Relaxed point defects in Pt10Mg12Zn3 (R3m)

Each is one defect in a periodic cell, named by the atoms that it adds and removes. Nearby atoms may have rearranged, and its site needn't be the most stable one. Unless it was free, the lattice is the bulk crystal's, which may come from another functional.

One Pt vacancy (Mg48Pt39Zn12), relaxed in r2SCAN:
99
Lattice="0 9.6808 6.9812 8.3838 -4.8404 6.9812 8.3838 4.8404 -6.9812" pbc="T T T"
Pt 8.384 4.84 -3.778
Zn 6.286 3.629 -2.634
Zn 10.481 3.629 -2.634
Zn 8.384 7.263 -2.634
Pt 4.198 2.424 -1.48
Pt 12.569 2.424 -1.48
Pt 8.384 9.673 -1.48
Pt 8.384 3.049 -1.197
Pt 6.832 5.736 -1.197
Pt 9.935 5.736 -1.197
Pt 8.384 -0.005 0.204
Pt 4.188 7.263 0.204
Pt 12.58 7.263 0.204
Mg 4.176 0.396 0.316
Mg 12.591 0.396 0.316
Mg 2.431 3.419 0.316
Mg 5.944 3.432 0.316
Mg 10.823 3.432 0.316
Mg 14.337 3.419 0.316
Mg 8.384 7.657 0.316
Mg 6.638 10.707 0.316
Mg 10.129 10.707 0.316
Pt 8.384 4.84 0.852
Mg 8.384 2.189 1.497
Mg 6.088 6.166 1.497
Mg 10.68 6.166 1.497
Pt 4.175 -0.564 2.889
Pt 12.593 -0.564 2.889
Pt 1.599 3.897 2.889
Pt 6.766 3.906 2.9
Pt 10.002 3.906 2.9
Pt 15.169 3.897 2.889
Pt 8.384 6.709 2.9
Pt 5.808 11.188 2.889
Pt 10.959 11.188 2.889
Mg 2.475 1.429 3.149
Mg 14.292 1.429 3.149
Mg 8.384 11.663 3.149
Pt 8.384 0.007 3.242
Mg 5.894 1.427 3.156
Mg 10.874 1.427 3.156
Mg 4.183 4.39 3.156
Mg 12.585 4.39 3.156
Pt 4.198 7.257 3.242
Pt 12.57 7.257 3.242
Mg 6.673 8.703 3.156
Mg 10.095 8.703 3.156
Zn 6.277 -1.216 4.361
Zn 10.491 -1.216 4.361
Zn 8.384 2.437 4.362
Zn 2.085 6.044 4.361
Zn 6.302 6.042 4.362
Zn 10.466 6.042 4.362
Zn 14.683 6.044 4.361
Zn 4.192 9.694 4.361
Zn 12.575 9.694 4.361
Mg 4.192 0.415 5.495
Mg 12.576 0.415 5.495
Mg 2.456 3.423 5.495
Mg 5.928 3.423 5.498
Mg 10.84 3.423 5.498
Mg 14.312 3.423 5.495
Pt 8.384 4.84 5.524
Mg 8.384 7.676 5.498
Mg 6.648 10.683 5.495
Mg 10.12 10.683 5.495
Pt 8.384 -1.852 5.816
Pt 6.837 0.893 5.775
Pt 9.931 0.893 5.775
Pt 4.192 5.475 5.775
Pt 12.576 5.475 5.775
Pt 2.588 8.187 5.816
Pt 5.739 8.154 5.775
Pt 11.029 8.154 5.775
Pt 14.18 8.187 5.816
Mg 8.384 2.808 7.306
Mg 6.623 5.857 7.306
Mg 10.144 5.857 7.306
Pt 8.384 -0.018 7.83
Pt 4.177 7.269 7.83
Pt 12.591 7.269 7.83
Mg 8.384 -2.798 8.392
Mg 1.769 8.659 8.392
Mg 14.999 8.659 8.392
Mg 6.091 1.319 8.478
Mg 10.676 1.319 8.478
Mg 4.188 4.616 8.478
Mg 12.58 4.616 8.478
Mg 6.48 8.587 8.478
Mg 10.288 8.587 8.478
Pt 8.384 1.857 9.887
Pt 5.8 6.332 9.887
Pt 10.968 6.332 9.887
Mg 6.675 3.854 10.16
Mg 10.092 3.854 10.16
Mg 8.384 6.813 10.16
Mg 8.384 2.861 12.508
Mg 6.67 5.83 12.508
Mg 10.098 5.83 12.508
